Relaxed surfaces of Pd5Cu2Ge (Pbam)

Miller indices refer to the conventional cell with roughly a = 5.4 Å, b = 10.4 Å, c = 4.0 Å. A slab's termination, or an adsorbate's site, needn't be the most stable one. Unless it was free, the lattice is the bulk crystal's, which may come from another functional.

A (201) slab (16 Cu, 8 Ge and 40 Pd atoms), relaxed in RPBE:
64
Lattice="9.9827 0 0 0 10.4611 0 0 0 22.0571" pbc="T T F"
Pd 2.61 7.655 7.196
Pd 7.601 8.036 7.196
Cu 0.158 6.726 7.281
Cu 5.15 8.966 7.281
Pd 5.229 6.31 7.39
Pd 0.238 9.381 7.39
Ge 7.991 0.015 7.714
Ge 3 5.216 7.714
Pd 7.966 5.273 7.742
Pd 2.974 10.418 7.742
Pd 5.651 1.068 7.912
Pd 0.66 4.162 7.912
Cu 0.718 1.482 8.016
Pd 8.176 2.469 7.966
Pd 3.185 2.761 7.966
Cu 5.709 3.748 8.016
Cu 6.658 6.696 9.534
Pd 9.125 7.715 9.468
Pd 4.134 7.977 9.468
Cu 1.667 8.996 9.534
Pd 1.707 6.359 9.59
Pd 6.698 9.333 9.59
Ge 9.383 5.247 9.848
Ge 4.392 10.445 9.848
Pd 9.423 0.014 9.939
Pd 4.432 5.216 9.939
Pd 2.118 1.134 10.24
Cu 7.181 1.456 10.231
Cu 2.189 3.774 10.231
Pd 7.109 4.096 10.24
Pd 4.706 2.429 10.274
Pd 9.697 2.802 10.274
Pd 8.198 6.365 11.817
Cu 3.135 6.687 11.826
Pd 5.61 7.659 11.783
Pd 0.619 8.032 11.783
Cu 8.127 9.005 11.826
Pd 3.207 9.327 11.817
Pd 0.893 5.245 12.118
Pd 5.884 10.447 12.118
Ge 0.933 0.016 12.209
Ge 5.924 5.214 12.209
Pd 8.609 1.129 12.467
Cu 3.658 1.466 12.523
Cu 8.649 3.765 12.523
Pd 3.617 4.102 12.467
Pd 1.191 2.484 12.589
Pd 6.182 2.746 12.589
Cu 9.598 6.713 14.041
Cu 4.607 8.979 14.041
Pd 4.665 6.299 14.145
Pd 2.14 7.7 14.091
Pd 7.131 7.992 14.091
Pd 9.656 9.393 14.145
Pd 2.35 0.043 14.315
Ge 2.325 5.245 14.343
Pd 7.342 5.188 14.315
Ge 7.316 10.446 14.343
Pd 5.087 1.08 14.667
Pd 0.095 4.151 14.667
Cu 0.175 1.495 14.776
Cu 5.166 3.735 14.776
Pd 7.706 2.425 14.861
Pd 2.715 2.806 14.861

A (201) slab with H added as an adsorbate (16 Cu, 8 Ge, 1 H and 40 Pd atoms), relaxed in RPBE with the first 32 atoms held:
65
Lattice="9.9827 0 0 0 10.4611 0 0 0 22.0571" pbc="T T F"
Pd 2.61 7.655 5.946
Pd 7.601 8.036 5.946
Cu 0.158 6.726 6.031
Cu 5.15 8.966 6.031
Pd 5.229 6.31 6.14
Pd 0.238 9.381 6.14
Ge 7.991 0.015 6.464
Ge 3 5.216 6.464
Pd 7.966 5.273 6.492
Pd 2.974 10.418 6.492
Pd 5.651 1.068 6.662
Pd 8.176 2.469 6.716
Pd 3.185 2.761 6.716
Pd 0.66 4.162 6.662
Cu 0.718 1.482 6.766
Cu 5.709 3.748 6.766
Pd 9.125 7.715 8.218
Pd 4.134 7.977 8.218
Pd 1.707 6.359 8.34
Cu 6.658 6.696 8.284
Cu 1.667 8.996 8.284
Pd 6.698 9.333 8.34
Ge 9.383 5.247 8.598
Ge 4.392 10.445 8.598
Pd 9.423 0.014 8.689
Pd 4.432 5.216 8.689
Pd 2.118 1.134 8.99
Cu 7.181 1.456 8.981
Pd 4.706 2.429 9.024
Pd 9.697 2.802 9.024
Cu 2.189 3.774 8.981
Pd 7.109 4.096 8.99
Pd 5.599 7.657 10.529
Pd 0.608 8.034 10.525
Pd 8.186 6.364 10.56
Cu 3.124 6.685 10.572
Cu 8.119 9.005 10.567
Pd 3.19 9.328 10.564
Pd 0.883 5.241 10.863
Pd 5.879 10.44 10.875
Ge 0.922 0.022 10.959
Ge 5.911 5.21 10.955
Pd 8.6 1.131 11.215
Pd 3.608 4.101 11.224
Cu 3.651 1.455 11.261
Pd 1.182 2.485 11.342
Pd 6.176 2.74 11.335
Cu 8.639 3.767 11.272
Cu 9.577 6.719 12.779
Pd 2.116 7.713 12.83
Pd 7.117 8.002 12.83
Cu 4.597 8.971 12.779
Pd 4.639 6.3 12.883
Pd 9.643 9.398 12.879
Pd 2.356 0.037 13.114
Pd 7.324 5.19 13.058
Ge 2.301 5.259 13.085
Ge 7.304 10.459 13.099
Pd 5.044 1.084 13.443
Pd 0.076 4.161 13.412
Cu 0.157 1.498 13.529
Cu 5.157 3.739 13.53
Pd 7.691 2.428 13.608
Pd 2.691 2.811 13.653
H 3.354 1.166 14.195

A (201) slab with H added as an adsorbate (16 Cu, 8 Ge, 1 H and 40 Pd atoms), relaxed in RPBE with the first 32 atoms held:
65
Lattice="9.9827 0 0 0 10.4611 0 0 0 22.0571" pbc="T T F"
Pd 2.61 7.655 5.946
Pd 7.601 8.036 5.946
Cu 0.158 6.726 6.031
Cu 5.15 8.966 6.031
Pd 5.229 6.31 6.14
Pd 0.238 9.381 6.14
Ge 7.991 0.015 6.464
Ge 3 5.216 6.464
Pd 7.966 5.273 6.492
Pd 2.974 10.418 6.492
Pd 5.651 1.068 6.662
Pd 8.176 2.469 6.716
Pd 3.185 2.761 6.716
Pd 0.66 4.162 6.662
Cu 0.718 1.482 6.766
Cu 5.709 3.748 6.766
Pd 9.125 7.715 8.218
Pd 4.134 7.977 8.218
Pd 1.707 6.359 8.34
Cu 6.658 6.696 8.284
Cu 1.667 8.996 8.284
Pd 6.698 9.333 8.34
Ge 9.383 5.247 8.598
Ge 4.392 10.445 8.598
Pd 9.423 0.014 8.689
Pd 4.432 5.216 8.689
Pd 2.118 1.134 8.99
Cu 7.181 1.456 8.981
Pd 4.706 2.429 9.024
Pd 9.697 2.802 9.024
Cu 2.189 3.774 8.981
Pd 7.109 4.096 8.99
Pd 5.592 7.662 10.528
Pd 0.611 8.032 10.53
Pd 8.181 6.368 10.56
Cu 3.115 6.687 10.582
Cu 8.114 9.01 10.572
Pd 3.188 9.335 10.566
Ge 0.897 0.024 10.927
Pd 0.875 5.239 10.859
Ge 5.9 5.215 10.946
Pd 5.866 10.451 10.862
Pd 8.579 1.121 11.23
Pd 3.595 4.099 11.218
Cu 3.639 1.466 11.272
Pd 1.175 2.475 11.347
Pd 6.164 2.75 11.34
Cu 8.634 3.762 11.276
Cu 9.567 6.704 12.778
Pd 7.104 8.007 12.827
Cu 4.583 8.992 12.783
Pd 4.624 6.305 12.874
Pd 2.109 7.702 12.884
Pd 9.641 9.392 12.911
Pd 2.312 0.061 13.086
Ge 2.294 5.234 13.095
Pd 7.31 5.195 13.054
Ge 7.271 10.459 13.116
Pd 5.045 1.092 13.422
Pd 0.063 4.151 13.426
Cu 0.134 1.511 13.54
Cu 5.141 3.743 13.528
Pd 7.668 2.435 13.626
Pd 2.69 2.81 13.624
H 1.298 9.148 13.738

A (201) slab with H added as an adsorbate (16 Cu, 8 Ge, 1 H and 40 Pd atoms), relaxed in RPBE with the first 32 atoms held:
65
Lattice="9.9827 0 0 0 10.4611 0 0 0 22.0571" pbc="T T F"
Pd 2.61 7.655 5.946
Pd 7.601 8.036 5.946
Cu 0.158 6.726 6.031
Cu 5.15 8.966 6.031
Pd 5.229 6.31 6.14
Pd 0.238 9.381 6.14
Ge 7.991 0.015 6.464
Ge 3 5.216 6.464
Pd 7.966 5.273 6.492
Pd 2.974 10.418 6.492
Pd 5.651 1.068 6.662
Pd 8.176 2.469 6.716
Pd 3.185 2.761 6.716
Pd 0.66 4.162 6.662
Cu 0.718 1.482 6.766
Cu 5.709 3.748 6.766
Pd 9.125 7.715 8.218
Pd 4.134 7.977 8.218
Pd 1.707 6.359 8.34
Cu 6.658 6.696 8.284
Cu 1.667 8.996 8.284
Pd 6.698 9.333 8.34
Ge 9.383 5.247 8.598
Ge 4.392 10.445 8.598
Pd 9.423 0.014 8.689
Pd 4.432 5.216 8.689
Pd 2.118 1.134 8.99
Cu 7.181 1.456 8.981
Pd 4.706 2.429 9.024
Pd 9.697 2.802 9.024
Cu 2.189 3.774 8.981
Pd 7.109 4.096 8.99
Pd 5.598 7.666 10.527
Pd 0.604 8.027 10.528
Pd 8.181 6.361 10.561
Cu 3.12 6.685 10.575
Cu 8.113 9.004 10.573
Pd 3.191 9.327 10.558
Ge 0.903 0.013 10.943
Pd 0.877 5.234 10.859
Ge 5.895 5.219 10.947
Pd 5.871 10.449 10.875
Pd 8.586 1.129 11.222
Pd 3.594 4.104 11.228
Cu 3.644 1.462 11.253
Pd 6.166 2.76 11.343
Cu 8.637 3.762 11.276
Pd 1.178 2.477 11.352
Cu 9.578 6.714 12.778
Pd 2.12 7.727 12.838
Pd 7.104 7.986 12.838
Cu 4.588 8.994 12.779
Pd 4.634 6.31 12.881
Pd 9.62 9.393 12.884
Pd 2.314 0.057 13.047
Pd 7.31 5.181 13.056
Ge 2.29 5.275 13.085
Ge 7.283 10.449 13.107
Pd 5.035 1.094 13.423
Pd 0.08 4.151 13.419
Cu 0.148 1.493 13.537
Pd 7.695 2.424 13.616
Cu 5.156 3.745 13.59
Pd 2.669 2.812 13.667
H 4.259 2.42 14.407

A (201) slab with S added as an adsorbate (16 Cu, 8 Ge, 40 Pd and 1 S atoms), relaxed in RPBE with the first 32 atoms held:
65
Lattice="9.9827 0 0 0 10.4611 0 0 0 22.0571" pbc="T T F"
Pd 2.61 7.655 5.946
Pd 7.601 8.036 5.946
Cu 0.158 6.726 6.031
Cu 5.15 8.966 6.031
Pd 5.229 6.31 6.14
Pd 0.238 9.381 6.14
Ge 7.991 0.015 6.464
Ge 3 5.216 6.464
Pd 7.966 5.273 6.492
Pd 2.974 10.418 6.492
Pd 5.651 1.068 6.662
Pd 8.176 2.469 6.716
Pd 3.185 2.761 6.716
Pd 0.66 4.162 6.662
Cu 0.718 1.482 6.766
Cu 5.709 3.748 6.766
Pd 9.125 7.715 8.218
Pd 4.134 7.977 8.218
Pd 1.707 6.359 8.34
Cu 6.658 6.696 8.284
Cu 1.667 8.996 8.284
Pd 6.698 9.333 8.34
Ge 9.383 5.247 8.598
Ge 4.392 10.445 8.598
Pd 9.423 0.014 8.689
Pd 4.432 5.216 8.689
Pd 2.118 1.134 8.99
Cu 7.181 1.456 8.981
Pd 4.706 2.429 9.024
Pd 9.697 2.802 9.024
Cu 2.189 3.774 8.981
Pd 7.109 4.096 8.99
Pd 5.589 7.65 10.522
Pd 0.601 8.036 10.519
Pd 8.183 6.367 10.557
Cu 3.119 6.684 10.57
Cu 8.115 9.013 10.566
Pd 3.179 9.331 10.58
Pd 0.88 5.238 10.855
Pd 5.866 10.44 10.86
Ge 0.933 0.025 10.978
Ge 5.911 5.208 10.954
Pd 8.599 1.133 11.225
Pd 3.607 4.102 11.23
Cu 3.639 1.452 11.282
Pd 6.171 2.735 11.326
Cu 8.64 3.766 11.28
Pd 1.183 2.483 11.359
Cu 9.579 6.698 12.777
Pd 2.111 7.686 12.826
Pd 7.104 8.002 12.821
Cu 4.601 8.955 12.776
Pd 4.641 6.286 12.885
Pd 9.623 9.365 12.865
Pd 7.325 5.202 13.058
Ge 2.279 5.251 13.08
Pd 2.374 10.45 13.135
Ge 7.3 10.458 13.093
Pd 5.08 1.059 13.424
Pd 0.057 4.168 13.437
Cu 5.173 3.739 13.516
Cu 0.066 1.474 13.592
Pd 7.648 2.45 13.607
Pd 2.74 2.856 13.676
S 1.723 1.247 15.013

A (201) slab with S added as an adsorbate (16 Cu, 8 Ge, 40 Pd and 1 S atoms), relaxed in RPBE with the first 32 atoms held:
65
Lattice="9.9827 0 0 0 10.4611 0 0 0 22.0571" pbc="T T F"
Pd 2.61 7.655 5.946
Pd 7.601 8.036 5.946
Cu 0.158 6.726 6.031
Cu 5.15 8.966 6.031
Pd 5.229 6.31 6.14
Pd 0.238 9.381 6.14
Ge 7.991 0.015 6.464
Ge 3 5.216 6.464
Pd 7.966 5.273 6.492
Pd 2.974 10.418 6.492
Pd 5.651 1.068 6.662
Pd 8.176 2.469 6.716
Pd 3.185 2.761 6.716
Pd 0.66 4.162 6.662
Cu 0.718 1.482 6.766
Cu 5.709 3.748 6.766
Pd 9.125 7.715 8.218
Pd 4.134 7.977 8.218
Pd 1.707 6.359 8.34
Cu 6.658 6.696 8.284
Cu 1.667 8.996 8.284
Pd 6.698 9.333 8.34
Ge 9.383 5.247 8.598
Ge 4.392 10.445 8.598
Pd 9.423 0.014 8.689
Pd 4.432 5.216 8.689
Pd 2.118 1.134 8.99
Cu 7.181 1.456 8.981
Pd 4.706 2.429 9.024
Pd 9.697 2.802 9.024
Cu 2.189 3.774 8.981
Pd 7.109 4.096 8.99
Pd 5.592 7.657 10.525
Pd 0.624 8.001 10.537
Pd 8.181 6.363 10.559
Cu 3.105 6.699 10.58
Cu 8.127 9.008 10.556
Pd 3.198 9.347 10.569
Pd 0.882 5.224 10.867
Pd 5.885 10.442 10.86
Ge 0.885 10.455 10.906
Ge 5.899 5.215 10.962
Pd 8.584 1.137 11.219
Pd 3.603 4.105 11.212
Cu 3.668 1.482 11.274
Pd 6.166 2.742 11.338
Cu 8.631 3.764 11.272
Pd 1.19 2.44 11.378
Cu 9.571 6.694 12.774
Pd 7.151 7.985 12.802
Cu 4.689 8.967 12.803
Pd 4.622 6.28 12.891
Pd 2.068 7.683 12.95
Pd 9.619 9.402 12.87
Pd 2.276 0.148 13.091
Ge 2.271 5.221 13.076
Pd 7.321 5.191 13.06
Ge 7.297 10.456 13.094
Pd 0.036 4.146 13.429
Pd 5.064 1.092 13.456
Cu 0.087 1.511 13.55
Cu 5.156 3.735 13.526
Pd 7.651 2.433 13.627
Pd 2.699 2.855 13.652
S 3.263 9.021 14.474
